Relaxed structures from a DFT study of Sb on S's site in free-standing monolayer 1T-HfS2

They can include metastable forms and reference structures, such as a clean host or a free molecule. Learned potentials proposed many of the starting structures, and made any amorphous part.

A slab (Hf36S71Sb, charge -1), relaxed in r2SCAN+rVV10:
108
Lattice="21.7999 0 0 -10.8999 18.8793 0 0 0 19" pbc="T T F"
S 9.075 1.039 7.716
S 12.725 1.039 7.716
S 7.251 4.183 7.722
S 10.9 4.184 7.694
S 14.549 4.182 7.721
S 5.43 7.335 7.723
S 9.075 7.337 7.682
S 12.725 7.337 7.682
S 16.369 7.335 7.723
S -3.62 10.486 7.718
S 0 10.481 7.735
S 3.621 10.486 7.718
S 7.257 10.493 7.695
S 10.9 10.497 7.682
S 14.543 10.493 7.695
S -5.444 13.646 7.716
S -1.814 13.635 7.717
S 1.815 13.635 7.717
S 5.445 13.646 7.716
S 9.079 13.653 7.72
S 12.721 13.654 7.72
S -3.638 16.785 7.732
S 0 16.779 7.715
S 3.639 16.784 7.732
S 5.426 1.04 7.771
S 16.375 1.039 7.772
S 3.596 4.175 7.822
S 18.205 4.175 7.821
S -1.796 7.326 7.775
S 1.797 7.326 7.775
S -7.27 16.807 7.77
S 7.271 16.807 7.771
S 10.9 16.824 7.818
S 1.791 1.064 7.904
S 20.009 1.065 7.906
S 0 4.166 7.907
Hf 9.075 3.146 9.14
Hf 12.723 3.146 9.141
Hf 7.261 6.288 9.135
Hf 10.9 6.291 9.112
Hf 14.539 6.29 9.135
Hf -5.446 9.434 9.142
Hf 5.447 9.434 9.143
Hf 9.081 9.441 9.112
Hf 12.718 9.441 9.112
Hf -7.27 12.594 9.142
Hf 7.271 12.594 9.141
Hf 10.899 12.594 9.133
Hf 7.263 0.004 9.177
Hf 10.901 0.002 9.15
Hf 14.539 0.004 9.177
Hf 5.426 3.143 9.198
Hf 16.37 3.146 9.195
Hf -3.622 6.276 9.199
Hf 3.624 6.275 9.201
Hf -1.818 9.433 9.181
Hf 1.819 9.433 9.179
Hf -3.635 12.585 9.153
Hf 0.001 12.583 9.158
Hf 3.636 12.585 9.153
Hf -5.456 15.734 9.177
Hf -1.818 15.733 9.156
Hf 1.82 15.734 9.156
Hf 5.457 15.734 9.177
Hf -9.093 15.752 9.194
Hf 9.095 15.754 9.194
Hf 3.629 0.003 9.266
Hf 18.173 0.004 9.267
Hf 0.001 6.289 9.27
Hf 0.002 0.025 9.381
Hf -1.799 3.136 9.384
Hf 1.796 3.137 9.38
S 10.9 8.39 10.547
S 7.299 2.099 10.607
S 10.9 2.101 10.578
S 14.502 2.099 10.607
S 5.48 5.261 10.618
S 9.093 5.252 10.566
S 12.707 5.252 10.566
S 16.32 5.26 10.617
S -3.651 8.418 10.61
S 0 8.439 10.646
S 3.651 8.418 10.61
S 7.28 8.395 10.567
S 14.521 8.395 10.566
S -5.454 11.536 10.579
S 5.454 11.536 10.579
S 9.086 11.525 10.565
S 12.714 11.525 10.565
S -1.819 11.551 10.599
S 1.82 11.551 10.599
S -7.252 14.656 10.607
S -3.623 14.676 10.597
S 0 14.684 10.592
S 3.624 14.676 10.597
S 7.253 14.656 10.606
S 10.9 14.65 10.614
S -5.409 17.806 10.642
S -1.804 17.826 10.596
S 1.804 17.826 10.596
S 5.409 17.806 10.642
S 3.723 2.078 10.713
S 18.077 2.079 10.713
S -1.846 5.331 10.714
S 1.846 5.33 10.715
S -9.022 17.761 10.711
S 9.023 17.76 10.711
Sb 0.001 2.094 11.318

A slab (Hf36S71Sb, charge -1), relaxed in HSE06:
108
Lattice="21.8967 0 0 -10.9484 18.9631 0 0 0 19" pbc="T T F"
S 9.118 1.047 7.715
S 12.779 1.047 7.715
S 7.291 4.205 7.721
S 10.948 4.208 7.703
S 14.606 4.205 7.72
S 5.463 7.372 7.719
S 9.12 7.373 7.694
S 12.777 7.373 7.694
S 16.434 7.372 7.72
S -3.64 10.533 7.714
S 0 10.529 7.726
S 3.64 10.533 7.714
S 7.294 10.539 7.702
S 10.948 10.54 7.694
S 14.603 10.538 7.702
S -5.471 13.705 7.714
S -1.824 13.696 7.711
S 1.824 13.696 7.711
S 5.471 13.705 7.715
S 9.12 13.708 7.721
S 12.776 13.708 7.72
S -3.655 16.859 7.726
S 0 16.856 7.711
S 3.655 16.859 7.726
S 5.453 1.044 7.761
S 16.444 1.044 7.762
S 3.615 4.193 7.807
S 18.282 4.193 7.808
S -1.805 7.36 7.762
S 1.804 7.361 7.762
S -7.301 16.88 7.762
S 7.302 16.88 7.762
S 10.948 16.897 7.809
S 1.799 1.069 7.892
S 20.098 1.069 7.893
S 0 4.184 7.894
Hf 10.949 0.002 9.147
Hf 9.116 3.16 9.142
Hf 12.779 3.16 9.142
Hf 7.294 6.318 9.136
Hf 10.948 6.319 9.123
Hf 14.603 6.319 9.136
Hf -5.47 9.477 9.141
Hf 5.47 9.477 9.14
Hf 9.121 9.483 9.123
Hf 12.775 9.484 9.123
Hf -7.302 12.65 9.141
Hf -3.651 12.641 9.146
Hf 0 12.64 9.146
Hf 3.652 12.641 9.146
Hf 10.948 12.649 9.136
Hf 7.302 12.65 9.141
Hf -1.827 15.804 9.146
Hf 1.827 15.804 9.146
Hf 7.294 0.004 9.168
Hf 14.603 0.005 9.169
Hf 5.452 3.159 9.182
Hf 16.443 3.161 9.182
Hf -3.639 6.303 9.18
Hf 3.64 6.303 9.18
Hf -1.826 9.475 9.168
Hf 1.826 9.475 9.168
Hf -9.135 15.823 9.182
Hf -5.481 15.805 9.168
Hf 5.481 15.805 9.169
Hf 9.135 15.824 9.183
Hf 3.642 0.005 9.25
Hf 18.255 0.005 9.25
Hf 0.001 6.313 9.252
Hf 0.001 0.03 9.373
Hf -1.803 3.148 9.373
Hf 1.802 3.149 9.372
S 7.327 2.107 10.596
S 10.948 2.108 10.574
S 14.569 2.107 10.596
S 5.499 5.282 10.603
S 9.131 5.274 10.568
S 12.766 5.274 10.567
S 16.397 5.283 10.603
S 7.308 8.432 10.567
S 10.948 8.429 10.556
S 14.589 8.432 10.567
S -3.664 8.452 10.595
S 0 8.473 10.628
S 3.664 8.452 10.595
S -5.475 11.588 10.573
S -1.826 11.601 10.585
S 1.826 11.601 10.585
S 5.475 11.588 10.573
S 9.125 11.58 10.567
S 12.772 11.58 10.567
S -7.285 14.725 10.596
S -3.639 14.742 10.585
S 0 14.749 10.578
S 3.639 14.742 10.585
S 7.285 14.725 10.596
S 10.948 14.721 10.604
S -5.435 17.887 10.627
S -1.814 17.904 10.586
S 1.814 17.904 10.586
S 5.436 17.888 10.627
S 3.742 2.09 10.694
S 18.155 2.09 10.694
S -1.857 5.356 10.693
S 1.857 5.356 10.693
S -9.062 17.84 10.694
S 9.063 17.84 10.694
Sb 0.001 2.108 11.306

A slab (Hf36S71Sb, charge -2, net moment 1 μB), relaxed in r2SCAN+rVV10:
108
Lattice="21.7999 0 0 -10.8999 18.8793 0 0 0 19" pbc="T T F"
S 9.076 1.043 7.712
S 12.723 1.044 7.708
S 7.257 4.187 7.724
S 10.9 4.191 7.695
S 14.544 4.187 7.718
S 5.44 7.335 7.721
S 9.079 7.339 7.699
S 12.721 7.34 7.698
S 16.362 7.338 7.719
S -3.627 10.486 7.707
S 0.001 10.481 7.704
S 3.629 10.485 7.705
S 7.265 10.491 7.696
S 10.901 10.496 7.701
S 14.536 10.493 7.698
S -5.45 13.643 7.714
S -1.818 13.635 7.7
S 1.819 13.634 7.697
S 5.452 13.642 7.708
S 9.084 13.647 7.725
S 12.719 13.648 7.728
S -3.641 16.785 7.714
S 0 16.782 7.7
S 3.642 16.785 7.707
S 5.426 1.04 7.763
S 16.375 1.04 7.755
S 3.604 4.176 7.801
S 18.199 4.176 7.795
S -1.798 7.324 7.753
S 1.802 7.323 7.754
S -7.272 16.805 7.765
S 7.276 16.804 7.758
S 10.903 16.816 7.805
S 1.792 1.061 7.888
S 20.012 1.062 7.884
S 0.002 4.163 7.882
Hf 10.902 0.001 9.142
Hf 9.076 3.146 9.146
Hf 12.722 3.145 9.145
Hf 7.262 6.29 9.145
Hf 10.9 6.29 9.132
Hf 14.538 6.291 9.14
Hf -5.446 9.435 9.145
Hf 5.448 9.434 9.144
Hf 9.082 9.441 9.133
Hf 12.719 9.442 9.134
Hf -3.633 12.584 9.143
Hf 0.002 12.584 9.137
Hf 3.637 12.584 9.14
Hf 7.271 12.593 9.146
Hf -1.816 15.733 9.142
Hf 1.82 15.733 9.138
Hf 7.265 0.004 9.17
Hf 14.539 0.003 9.163
Hf 18.173 0.004 9.249
Hf 5.43 3.144 9.192
Hf 16.369 3.147 9.184
Hf -3.623 6.276 9.184
Hf 0.001 6.287 9.246
Hf 3.625 6.276 9.189
Hf -1.817 9.433 9.16
Hf 1.819 9.433 9.159
Hf -7.269 12.593 9.152
Hf 10.9 12.593 9.151
Hf -9.092 15.75 9.195
Hf -5.454 15.733 9.171
Hf 5.457 15.734 9.164
Hf 9.094 15.751 9.192
Hf 3.631 0.002 9.258
Hf 0.002 0.022 9.365
Hf -1.799 3.136 9.358
Hf 1.799 3.136 9.361
S 7.298 2.095 10.614
S 10.902 2.095 10.581
S 14.507 2.094 10.607
S 9.09 5.249 10.58
S 12.713 5.249 10.577
S 5.474 5.259 10.617
S 16.328 5.257 10.612
S -3.642 8.416 10.606
S 0.001 8.435 10.624
S 3.644 8.418 10.608
S 7.274 8.394 10.58
S 10.901 8.39 10.578
S 14.528 8.392 10.578
S -5.445 11.536 10.582
S -1.814 11.549 10.583
S 1.818 11.549 10.581
S 5.448 11.538 10.579
S 9.084 11.529 10.582
S 12.716 11.528 10.584
S -7.248 14.66 10.618
S -3.619 14.675 10.589
S 0.002 14.682 10.583
S 3.623 14.676 10.584
S 7.249 14.66 10.612
S 10.9 14.657 10.622
S -5.411 17.808 10.636
S -1.802 17.824 10.588
S 1.807 17.823 10.584
S 5.413 17.808 10.628
S 3.72 2.08 10.702
S 18.081 2.079 10.695
S -1.842 5.329 10.693
S 1.842 5.329 10.696
S -9.024 17.766 10.704
S 9.023 17.766 10.7
Sb 0 2.1 11.305

A slab (Hf36S71Sb, charge +2, net moment 1 μB), relaxed in HSE06:
108
Lattice="21.8967 0 0 -10.9484 18.9631 0 0 0 19" pbc="T T F"
S 1.817 0.993 7.622
S -0.076 4.218 7.645
S 3.801 4.27 7.684
S 20.093 1.071 7.796
S 18.089 4.282 7.772
S -1.895 7.396 7.817
S 1.845 7.408 7.77
S -0.009 10.558 7.844
S 10.935 16.738 7.769
S -7.303 16.762 7.767
S 5.481 1.104 7.86
S 16.397 1.081 7.924
S 5.537 7.396 7.905
S 16.369 7.371 7.95
S -3.691 10.53 7.891
S 3.678 10.557 7.885
S 12.756 13.616 7.893
S -5.491 13.662 7.883
S -1.832 13.706 7.885
S 1.834 13.718 7.904
S 5.491 13.703 7.931
S 9.123 13.675 7.941
S 7.305 16.848 7.897
S -3.643 16.868 7.876
S 0.005 16.882 7.926
S 3.651 16.874 7.93
S 9.129 1.095 7.966
S 12.763 1.084 7.982
S 7.342 4.242 7.954
S 10.932 4.226 8.033
S 14.561 4.226 7.996
S 9.133 7.366 8.019
S 12.749 7.36 8.028
S 7.325 10.534 7.962
S 10.94 10.504 7.991
S 14.567 10.499 7.955
Hf 1.888 3.234 8.772
Hf 19.878 3.28 8.98
Hf 10.971 18.825 9.019
Hf -0.007 6.361 9.144
Hf -7.298 18.866 9.075
Hf 3.653 6.37 9.23
Hf 18.247 0.001 9.279
Hf 5.548 3.227 9.261
Hf -3.684 6.393 9.34
Hf -1.824 9.503 9.267
Hf 1.82 9.508 9.252
Hf 5.468 9.502 9.35
Hf -3.645 12.637 9.314
Hf -0.001 12.655 9.309
Hf 3.645 12.656 9.34
Hf 12.782 15.721 9.255
Hf -5.456 15.769 9.281
Hf -1.824 15.802 9.323
Hf 9.101 15.766 9.349
Hf -3.655 18.951 9.323
Hf 12.75 3.164 9.448
Hf 16.351 3.157 9.4
Hf 7.306 6.364 9.439
Hf 9.123 9.488 9.441
Hf 12.763 9.474 9.447
Hf 16.405 9.498 9.375
Hf 7.288 12.636 9.384
Hf 10.939 12.617 9.397
Hf 14.599 12.619 9.356
Hf 1.82 15.805 9.359
Hf 5.468 15.809 9.35
Hf -0.008 18.956 9.386
Hf 3.641 18.954 9.371
Hf 9.139 3.154 9.467
Hf 10.941 6.327 9.489
Hf 14.578 6.33 9.455
S 1.786 5.152 10.481
S 3.335 2.058 10.592
S -1.765 5.173 10.586
S -9.126 17.925 10.579
S 18.387 2.164 10.654
S 5.381 5.242 10.739
S 0.004 8.373 10.653
S 3.603 8.396 10.711
S -1.821 11.574 10.732
S 1.809 11.565 10.733
S -7.307 14.771 10.729
S -3.669 14.755 10.742
S -5.567 17.927 10.658
S 9.235 18 10.652
S 7.196 2.103 10.781
S 14.621 2.093 10.847
S 16.47 5.266 10.809
S -3.611 8.43 10.767
S 7.252 8.442 10.847
S -5.46 11.6 10.786
S 5.451 11.592 10.795
S 9.112 11.609 10.843
S 12.782 11.612 10.831
S -0.016 14.743 10.764
S 3.653 14.756 10.783
S 7.31 14.779 10.798
S 10.971 14.784 10.758
S -1.87 17.903 10.779
S 1.827 17.904 10.807
S 5.53 17.939 10.767
S 10.933 2.082 10.873
S 9.082 5.265 10.887
S 12.777 5.259 10.897
S 10.937 8.444 10.893
S 14.619 8.443 10.859
Sb 0.917 1.971 11.378

A slab (Hf36S71Sb, charge +2, net moment 1 μB), relaxed in HSE06:
108
Lattice="21.8967 0 0 -10.9484 18.9631 0 0 0 19" pbc="T T F"
S 1.884 1.079 7.624
S 20.035 1.11 7.656
S 10.985 16.683 7.698
S 5.568 1.093 7.784
S 16.371 1.098 7.845
S -0.002 4.181 7.798
S 3.758 4.277 7.771
S 18.11 4.312 7.794
S 7.286 16.813 7.79
S 9.155 1.077 7.919
S 12.762 1.087 7.93
S 7.375 4.261 7.916
S -1.861 7.379 7.939
S 1.842 7.371 7.901
S -0.011 10.523 7.949
S 3.66 10.514 7.946
S 9.147 13.62 7.929
S 1.815 13.674 7.932
S 5.478 13.654 7.907
S -7.327 16.811 7.88
S -3.647 16.836 7.91
S 3.629 16.848 7.875
S -0.006 16.853 7.924
S 10.974 4.252 7.994
S 14.577 4.257 7.986
S 5.506 7.38 7.953
S 9.16 7.39 8.023
S 16.395 7.396 8.029
S -3.679 10.525 8.013
S 7.326 10.506 7.985
S 12.781 13.632 7.984
S -5.5 13.661 8.001
S -1.84 13.674 7.961
S 12.781 7.397 8.069
S 10.972 10.523 8.055
S 14.585 10.536 8.072
Hf 10.926 18.864 8.776
Hf 1.963 3.204 9.014
Hf 19.877 3.262 8.992
Hf 3.742 0.04 9.086
Hf 9.091 15.769 9.247
Hf 7.27 18.943 9.161
Hf 5.556 3.188 9.266
Hf 0.007 6.315 9.283
Hf 12.761 15.702 9.282
Hf 1.821 15.791 9.343
Hf 5.458 15.787 9.276
Hf 3.639 18.945 9.3
Hf -3.605 18.958 9.311
Hf 16.35 3.149 9.368
Hf 9.151 3.164 9.39
Hf 12.757 3.161 9.416
Hf 7.324 6.336 9.419
Hf -3.676 6.378 9.422
Hf 3.677 6.353 9.35
Hf -1.814 9.487 9.392
Hf 1.823 9.478 9.36
Hf 5.482 9.488 9.398
Hf -3.639 12.645 9.422
Hf 0.003 12.638 9.387
Hf 3.643 12.632 9.361
Hf 7.286 12.631 9.373
Hf -5.459 15.806 9.355
Hf -1.817 15.796 9.361
Hf 0.014 18.956 9.355
Hf 10.957 6.327 9.486
Hf 14.587 6.327 9.494
Hf -5.482 9.494 9.485
Hf 9.126 9.474 9.472
Hf 12.772 9.479 9.531
Hf -7.279 12.627 9.504
Hf 10.924 12.61 9.471
S 9.218 17.997 10.492
S 3.634 2.097 10.583
S 18.372 2.096 10.603
S 1.81 5.117 10.65
S -9.232 18.2 10.598
S -1.79 5.11 10.665
S 7.314 14.8 10.733
S 5.539 17.927 10.678
S -5.536 17.979 10.682
S 7.274 2.099 10.754
S 10.95 2.083 10.826
S 14.628 2.065 10.801
S 5.456 5.223 10.768
S 16.461 5.219 10.84
S 0.014 8.353 10.778
S 3.634 8.392 10.806
S -1.808 11.577 10.836
S 1.831 11.569 10.803
S 5.467 11.597 10.815
S -7.344 14.839 10.81
S -3.661 14.785 10.815
S 0.007 14.756 10.798
S 3.674 14.765 10.759
S 10.931 14.841 10.761
S -1.837 17.919 10.779
S 1.85 17.906 10.769
S 9.109 5.243 10.862
S 12.778 5.236 10.899
S -3.612 8.405 10.873
S 7.277 8.421 10.866
S 10.933 8.425 10.931
S 14.616 8.422 10.937
S -5.452 11.607 10.91
S 9.093 11.617 10.876
S 12.76 11.622 10.925
Sb 0.585 1.379 11.376

A slab (Hf36S71Sb, charge +1, net moment 2 μB), relaxed in HSE06:
108
Lattice="21.8967 0 0 -10.9484 18.9631 0 0 0 19" pbc="T T F"
S 1.829 1.052 7.706
S 20.071 1.053 7.708
S 0.001 4.217 7.709
S 5.497 1.072 7.807
S 16.403 1.072 7.809
S 3.728 4.258 7.759
S 18.171 4.258 7.757
S -1.85 7.383 7.809
S 1.852 7.383 7.811
S 0.002 10.536 7.83
S -1.829 13.692 7.84
S 1.832 13.691 7.843
S -7.303 16.828 7.806
S 7.306 16.829 7.81
S 10.95 16.767 7.758
S -3.646 16.855 7.827
S 0.002 16.862 7.841
S 3.649 16.854 7.83
S 9.132 1.073 7.857
S 12.767 1.073 7.858
S 7.318 4.232 7.881
S 10.949 4.233 7.904
S 14.581 4.231 7.879
S 5.5 7.382 7.883
S 9.132 7.38 7.928
S 12.765 7.379 7.926
S 16.399 7.381 7.879
S -3.669 10.531 7.857
S 3.672 10.531 7.861
S 7.316 10.525 7.907
S 10.949 10.525 7.928
S 14.582 10.525 7.903
S -5.486 13.679 7.857
S 5.489 13.679 7.861
S 9.13 13.67 7.882
S 12.768 13.671 7.879
Hf 1.9 3.205 9.018
Hf 19.994 3.206 9.02
Hf 10.95 18.877 9.018
Hf 0.002 6.339 9.19
Hf -7.283 18.954 9.184
Hf 7.285 18.954 9.189
Hf 5.503 3.157 9.278
Hf 9.131 3.161 9.321
Hf 12.765 3.161 9.32
Hf 16.393 3.158 9.278
Hf -3.661 6.348 9.278
Hf 3.663 6.346 9.28
Hf 7.308 6.325 9.345
Hf 14.591 6.325 9.342
Hf -5.478 9.488 9.32
Hf -1.823 9.491 9.257
Hf 1.825 9.491 9.26
Hf 5.48 9.487 9.325
Hf -7.295 12.636 9.32
Hf -3.646 12.644 9.283
Hf 0.001 12.646 9.268
Hf 3.648 12.643 9.288
Hf 7.298 12.636 9.325
Hf 10.949 12.633 9.344
Hf -9.107 15.779 9.277
Hf -5.464 15.799 9.256
Hf -1.821 15.8 9.267
Hf 1.822 15.801 9.268
Hf 5.467 15.798 9.259
Hf 9.109 15.781 9.278
Hf -3.641 18.957 9.257
Hf 0.001 18.96 9.284
Hf 3.642 18.957 9.257
Hf 10.949 6.323 9.367
Hf 9.126 9.48 9.369
Hf 12.772 9.481 9.367
S 3.568 2.112 10.602
S 18.332 2.115 10.603
S -1.789 5.191 10.603
S 1.79 5.19 10.604
S -9.169 17.979 10.601
S 9.174 17.978 10.603
S 7.277 2.09 10.72
S 10.95 2.09 10.743
S 14.622 2.091 10.72
S 5.444 5.248 10.725
S 16.454 5.25 10.723
S -3.623 8.416 10.72
S 0.001 8.393 10.669
S 3.624 8.415 10.723
S -5.459 11.596 10.743
S -1.817 11.581 10.704
S 1.818 11.58 10.706
S 5.461 11.597 10.747
S 0.001 14.749 10.702
S -7.295 14.777 10.719
S -3.651 14.759 10.702
S 3.654 14.76 10.706
S 7.298 14.778 10.722
S 10.95 14.786 10.724
S -5.503 17.927 10.666
S -1.834 17.907 10.703
S 1.836 17.907 10.704
S 5.506 17.927 10.668
S 9.115 5.252 10.778
S 12.784 5.252 10.777
S 7.283 8.426 10.78
S 10.95 8.428 10.802
S 14.617 8.427 10.776
S 9.118 11.605 10.78
S 12.782 11.604 10.777
Sb 0.005 2.104 11.294

A slab (Hf36S71Sb, charge +1), relaxed in HSE06:
108
Lattice="21.8967 0 0 -10.9484 18.9631 0 0 0 19" pbc="T T F"
S 1.881 1.111 7.699
S 20.005 1.116 7.697
S 7.269 16.816 7.75
S 5.534 1.071 7.796
S 16.377 1.091 7.832
S 3.726 4.262 7.824
S 5.462 13.646 7.846
S 10.999 16.731 7.751
S 3.614 16.842 7.827
S 9.14 1.058 7.871
S 12.76 1.076 7.875
S 0.015 4.178 7.906
S 10.995 4.247 7.92
S 7.387 4.257 7.851
S 18.198 4.267 7.887
S 1.82 7.357 7.921
S 5.497 7.382 7.898
S 9.176 7.397 7.936
S 3.641 10.503 7.907
S 7.324 10.504 7.913
S 9.155 13.62 7.882
S 1.795 13.662 7.896
S -7.343 16.845 7.949
S -3.671 16.833 7.916
S -0.026 16.842 7.887
S 14.614 4.25 7.956
S -1.843 7.354 8
S 12.814 7.402 8.014
S 16.442 7.38 8.039
S -3.667 10.519 8.029
S -0.022 10.507 7.956
S 10.994 10.54 8
S -5.504 13.676 8.022
S -1.854 13.668 7.955
S 12.794 13.679 7.999
S 14.61 10.553 8.062
Hf 10.899 18.926 8.872
Hf 3.705 0.076 9.187
Hf 1.918 3.174 9.208
Hf 5.519 3.19 9.227
Hf 19.951 3.189 9.155
Hf 5.449 15.775 9.225
Hf 9.084 15.793 9.211
Hf 7.263 18.916 9.187
Hf 7.329 0.016 9.308
Hf 9.137 3.166 9.315
Hf 3.692 6.329 9.334
Hf 7.331 6.327 9.33
Hf 5.486 9.48 9.341
Hf 3.64 12.623 9.315
Hf 7.289 12.635 9.301
Hf 12.743 15.728 9.333
Hf -1.829 15.802 9.349
Hf 1.811 15.787 9.298
Hf 3.635 18.942 9.259
Hf 0.007 18.96 9.31
Hf 16.378 3.129 9.365
Hf 12.763 3.156 9.353
Hf 0.03 6.301 9.365
Hf 10.968 6.322 9.398
Hf -1.809 9.474 9.423
Hf 1.833 9.466 9.361
Hf 9.129 9.473 9.388
Hf -3.644 12.649 9.432
Hf -0.002 12.632 9.373
Hf 10.917 12.621 9.432
Hf -5.474 15.83 9.388
Hf -3.651 6.34 9.472
Hf 14.602 6.314 9.457
Hf -5.472 9.482 9.486
Hf 12.777 9.48 9.482
Hf -7.281 12.636 9.514
S 9.133 17.923 10.517
S 18.314 2.044 10.666
S 3.771 2.115 10.658
S 7.318 2.118 10.718
S 1.859 5.198 10.736
S 5.505 5.249 10.734
S 3.663 14.754 10.711
S 7.289 14.773 10.679
S 1.838 17.899 10.723
S 5.493 17.891 10.656
S -5.51 17.983 10.723
S -9.296 18.345 10.699
S 10.957 2.09 10.761
S 14.607 2.053 10.764
S -1.775 5.112 10.771
S 12.771 5.233 10.838
S 16.44 5.206 10.849
S 9.125 5.253 10.782
S 0.03 8.382 10.818
S 3.667 8.409 10.78
S 7.298 8.421 10.789
S -1.805 11.587 10.844
S 1.84 11.579 10.782
S 5.473 11.594 10.753
S 9.084 11.606 10.813
S -7.351 14.838 10.845
S -3.652 14.786 10.824
S 0.009 14.758 10.772
S 10.899 14.826 10.76
S -1.825 17.925 10.755
S -3.617 8.405 10.898
S 10.93 8.418 10.856
S 14.605 8.413 10.907
S -5.456 11.603 10.916
S 12.746 11.61 10.897
Sb 0.421 1.614 11.303

A slab (Hf36S71Sb, net moment 1 μB), relaxed in HSE06:
108
Lattice="21.8967 0 0 -10.9484 18.9631 0 0 0 19" pbc="T T F"
S 5.475 1.048 7.75
S 16.414 1.049 7.748
S 9.123 1.053 7.745
S 12.766 1.055 7.742
S 3.643 16.846 7.747
S 1.819 1.062 7.78
S 20.064 1.051 7.764
S 0.002 4.188 7.794
S 3.687 4.235 7.756
S 7.318 4.225 7.751
S 10.953 4.227 7.757
S 14.59 4.227 7.765
S 18.227 4.226 7.776
S -1.832 7.36 7.797
S 1.825 7.368 7.772
S 5.483 7.386 7.768
S 9.134 7.389 7.772
S 12.781 7.388 7.787
S 16.432 7.375 7.804
S -3.655 10.526 7.797
S -0.007 10.523 7.778
S 3.649 10.528 7.77
S 7.307 10.539 7.779
S 10.957 10.548 7.798
S 14.601 10.54 7.807
S -5.482 13.689 7.794
S -1.834 13.683 7.773
S 1.819 13.682 7.761
S 5.475 13.685 7.765
S 9.13 13.699 7.791
S 12.773 13.711 7.812
S -3.657 16.846 7.763
S -0.008 16.847 7.75
S 7.298 16.849 7.767
S -7.311 16.853 7.794
S 10.949 16.855 7.792
Hf 3.664 0.011 9.209
Hf 7.305 0.001 9.182
Hf 20.033 3.147 9.171
Hf 1.873 3.172 9.174
Hf 5.489 3.163 9.183
Hf 9.127 3.162 9.182
Hf 12.77 3.159 9.185
Hf 16.409 3.15 9.193
Hf 0.011 6.314 9.208
Hf 3.665 6.322 9.206
Hf 7.31 6.325 9.195
Hf 10.952 6.323 9.205
Hf 14.594 6.319 9.221
Hf 18.244 6.312 9.246
Hf -5.474 9.479 9.24
Hf -1.823 9.473 9.222
Hf 1.827 9.477 9.206
Hf 5.478 9.482 9.207
Hf 9.126 9.486 9.218
Hf 12.774 9.485 9.234
Hf -7.3 12.646 9.241
Hf -3.65 12.639 9.222
Hf -0.002 12.636 9.203
Hf 3.647 12.638 9.198
Hf 7.298 12.645 9.211
Hf 10.946 12.648 9.238
Hf -5.474 15.806 9.212
Hf -1.826 15.799 9.193
Hf 1.819 15.797 9.182
Hf 5.465 15.798 9.186
Hf 9.111 15.81 9.224
Hf -0.003 18.961 9.178
Hf 3.637 18.959 9.173
Hf 7.274 18.957 9.205
Hf 10.932 18.961 9.17
Hf -9.124 15.813 9.252
S 3.702 2.106 10.625
S 7.315 2.105 10.616
S 10.948 2.1 10.614
S 14.581 2.093 10.618
S 18.205 2.089 10.623
S 1.838 5.275 10.637
S 5.49 5.266 10.628
S 9.127 5.263 10.628
S 12.768 5.257 10.638
S 0.008 8.418 10.646
S 3.654 8.43 10.64
S 7.301 8.426 10.64
S -1.819 11.586 10.649
S 1.824 11.585 10.635
S 5.469 11.591 10.638
S 0 14.749 10.626
S 3.641 14.749 10.623
S -3.644 14.754 10.642
S 7.281 14.753 10.641
S -5.462 17.918 10.635
S -1.822 17.91 10.617
S 1.818 17.906 10.611
S 5.451 17.903 10.622
S 9.107 17.921 10.633
S -9.139 17.956 10.649
S -1.804 5.229 10.651
S 16.414 5.248 10.652
S -3.642 8.421 10.669
S 10.945 8.423 10.652
S 14.596 8.421 10.665
S -5.47 11.591 10.667
S 9.116 11.592 10.656
S 12.771 11.592 10.671
S -7.293 14.762 10.668
S 10.937 14.762 10.667
Sb 0.034 2.173 11.258
